Relaxed structures: In0.875Al0.125As/In0.4375Al0.1875Ga0.375As on In0.75Al0.25As(001)

Each layer is strained to the substrate's lattice, and an alloy is one quasirandom cell.

Bulk In0.4375Al0.1875Ga0.375As, strained in its (001) plane (3 Al, 16 As, 6 Ga and 7 In atoms), relaxed in r2SCAN+rVV10:
32
Lattice="8.4584 0 0 0 8.4584 0 0 0 11.3932" pbc="T T T"
In 4.249 0.054 0.686
In 8.44 0.051 0.692
In 4.246 4.177 0.681
Ga 8.434 4.176 0.683
As 2.003 4.13 2.109
As 6.449 4.116 2.14
As 2.116 0.098 2.226
As 6.343 0.105 2.258
Al 2.078 2.15 3.599
Al 6.374 2.147 3.612
In 2.076 6.307 3.608
In 6.38 6.305 3.616
As 4.235 2.229 4.895
As 8.445 2.118 5.006
As 4.227 6.242 5.094
As 0 6.349 5.203
In 4.245 0.058 6.433
Ga 4.245 4.181 6.421
Ga 8.446 4.184 6.435
Ga 8.442 0.053 6.45
As 2.118 4.123 7.734
As 2.008 0.104 7.841
As 6.346 4.213 7.806
As 6.449 0.007 7.912
Al 2.083 2.148 9.195
Ga 6.378 2.144 9.199
In 2.085 6.308 9.211
Ga 6.384 6.305 9.219
As 4.228 2.115 10.454
As 0.002 2.221 10.569
As 4.331 6.346 10.596
As 8.366 6.239 10.708

A superlattice of the two layers (8 Al, 48 As, 7 Ga and 33 In atoms), relaxed in r2SCAN:
96
Lattice="8.4584 0 0 0 8.4584 0 0 0 35.35" pbc="T T T"
In 4.218 0.054 0.745
In 0.01 0.063 0.793
In 0.009 4.178 0.81
Al 4.218 4.188 0.794
As 2.219 4.189 2.248
As 6.239 4.197 2.216
As 2.126 0.039 2.32
As 6.331 0.031 2.287
In 6.322 2.133 3.832
In 2.132 6.327 3.78
In 6.325 6.326 3.761
In 2.137 2.133 3.885
As 4.236 6.344 5.331
As 8.45 6.337 5.302
As 4.255 2.114 5.42
As 8.434 2.122 5.382
In 4.256 4.261 6.905
In 8.429 4.258 6.895
In 4.255 8.426 6.909
In 8.429 8.429 6.902
As 2.113 4.232 8.389
As 2.122 8.456 8.412
As 6.343 4.335 8.49
As 6.332 8.353 8.511
In 2.142 2.128 9.935
In 6.321 2.126 9.932
In 2.139 6.332 9.934
Al 6.324 6.331 9.932
As 8.357 6.345 11.312
As 0.001 2.107 11.424
As 4.334 6.254 11.415
As 4.233 2.202 11.525
Al 4.251 4.26 12.889
In 8.438 4.262 12.893
In 4.251 8.425 12.937
In 8.436 8.42 12.905
As 2.217 4.274 14.293
As 6.241 4.253 14.343
As 2.096 8.419 14.434
As 6.363 8.435 14.486
In 2.115 2.16 15.858
In 6.344 2.16 15.915
In 2.114 6.298 15.97
In 6.344 6.296 15.992
As 4.212 2.117 17.408
As 0.016 2.228 17.442
As 4.221 6.34 17.519
As 0.008 6.227 17.553
In 0.008 0.041 18.933
Ga 0.007 4.181 18.94
In 4.22 0.044 18.987
In 4.219 4.184 18.992
As 1.992 4.122 20.412
As 6.464 4.126 20.386
As 2.099 0.102 20.522
As 6.358 0.097 20.496
Al 6.383 2.146 21.85
Al 2.071 2.146 21.887
In 2.067 6.307 21.886
In 6.389 6.306 21.871
As 4.246 2.227 23.145
As 8.434 2.117 23.268
As 4.233 6.243 23.346
As 8.452 6.349 23.47
In 4.249 0.058 24.684
Ga 8.436 0.054 24.706
Ga 4.249 4.18 24.669
Ga 8.442 4.183 24.691
As 2.116 4.122 25.978
As 2.007 0.104 26.084
As 6.347 4.214 26.057
As 6.449 0.006 26.162
Al 2.079 2.147 27.434
Ga 6.384 2.144 27.44
In 2.08 6.308 27.453
Ga 6.388 6.305 27.465
As 4.229 2.114 28.671
As 0.002 2.217 28.816
As 4.331 6.349 28.821
As 8.365 6.242 28.959
In 4.253 0.06 30.29
In 8.435 0.052 30.342
In 4.248 4.176 30.279
Ga 8.431 4.174 30.321
As 2.026 4.13 31.711
As 2.139 0.098 31.838
As 6.426 4.11 31.761
As 6.318 0.111 31.889
Al 2.116 2.154 33.196
Al 6.339 2.152 33.246
In 2.119 6.303 33.205
In 6.337 6.301 33.229
As 0.012 2.127 34.521
As 4.215 2.248 34.581
As 0.008 6.345 34.719
As 4.219 6.228 34.771
